Relaxed point defects in PtZnV2O8 (Pmma)

Each is one defect in a periodic cell, named by the atoms that it adds and removes. Nearby atoms may have rearranged, and its site needn't be the most stable one. Unless it was free, the lattice is the bulk crystal's, which may come from another functional.

N in place of one O atom (NO63Pt8V16Zn8, atomic moments summing to 0.8 μB), loosely relaxed in r2SCAN:
96
Lattice="0 -11.2207 0 6.2036 -5.6104 8.4259 -6.2036 -5.6104 8.4259" pbc="T T T"
O 0.172 -11.219 1.97
O 0.171 -5.599 1.971
O -0.202 -8.416 2.144
O -0.219 -2.803 2.127
V 1.55 -11.223 3.01
V 1.55 -5.609 3.009
O 1.55 -12.648 3.985
O 1.551 -9.804 3.992
O 1.55 -7.03 3.992
O 1.55 -4.186 3.985
Zn -3.096 -8.415 4.204
Zn 0.002 -8.419 4.216
Zn 3.1 -8.42 4.214
Zn 0 -2.808 4.206
O -1.56 -12.648 4.429
O -1.554 -9.804 4.433
O -1.55 -7.032 4.443
O -1.549 -4.189 4.434
V -1.566 -11.228 5.408
V -1.548 -5.608 5.417
O -3.321 -14.025 6.284
O 0.216 -14.031 6.286
O 2.884 -14.031 6.283
O -3.317 -8.408 6.28
O 0.204 -8.43 6.288
O 2.894 -8.426 6.284
O -2.942 -11.218 6.45
O -0.193 -11.26 6.453
O 3.297 -11.261 6.453
O -2.928 -5.604 6.452
O -0.169 -5.608 6.461
O 3.272 -5.607 6.46
V -4.653 -14.018 7.221
V 1.551 -14.027 7.218
V -4.653 -8.408 7.213
V 1.55 -8.359 7.207
N 1.552 -10.012 8.207
O -4.653 -15.548 8.292
O 1.551 -15.542 8.304
O -4.653 -12.487 8.292
O 1.551 -12.506 8.298
O -4.653 -9.926 8.286
O -4.653 -6.882 8.287
O 1.551 -6.86 8.302
Pt -6.203 -16.826 8.424
Pt -3.103 -16.826 8.424
Pt -0.004 -16.814 8.435
Pt 3.106 -16.814 8.435
Pt -6.202 -11.212 8.424
Pt -3.103 -11.212 8.424
Pt 0.025 -11.196 8.42
Pt 3.077 -11.197 8.42
O -1.544 -9.934 8.547
O 4.646 -9.934 8.548
O -1.557 -15.547 8.559
O 4.658 -15.547 8.56
O -1.577 -12.501 8.57
O 4.679 -12.501 8.57
O -1.549 -6.878 8.557
O 4.65 -6.879 8.557
V -1.567 -14.015 9.631
V 4.669 -14.015 9.632
V -1.546 -8.41 9.622
V 4.649 -8.41 9.622
O -3.276 -16.83 10.396
O 0.167 -16.815 10.405
O 2.932 -16.816 10.405
O -3.275 -11.209 10.396
O 0.171 -11.21 10.392
O 2.93 -11.208 10.392
O -2.899 -14.026 10.571
O -0.223 -14.005 10.555
O 3.326 -14.005 10.557
O -2.879 -8.413 10.557
O -0.206 -8.413 10.551
O 3.311 -8.411 10.556
V 1.55 -16.819 11.439
V 1.551 -11.218 11.437
O 1.549 -18.243 12.413
O 1.55 -15.395 12.414
O 1.55 -12.633 12.413
O 1.551 -9.791 12.406
Zn -0.006 -14.025 12.63
Zn -3.101 -8.418 12.632
Zn 0 -8.413 12.632
Zn 3.102 -8.411 12.633
O -1.54 -18.259 12.854
O -1.547 -15.414 12.859
O -1.552 -12.642 12.868
O -1.551 -9.8 12.86
V -1.535 -16.838 13.834
V -1.553 -11.219 13.842
O 0.216 -19.635 14.712
O 0.213 -14.018 14.707
O -0.158 -16.828 14.876
O -0.173 -11.215 14.878
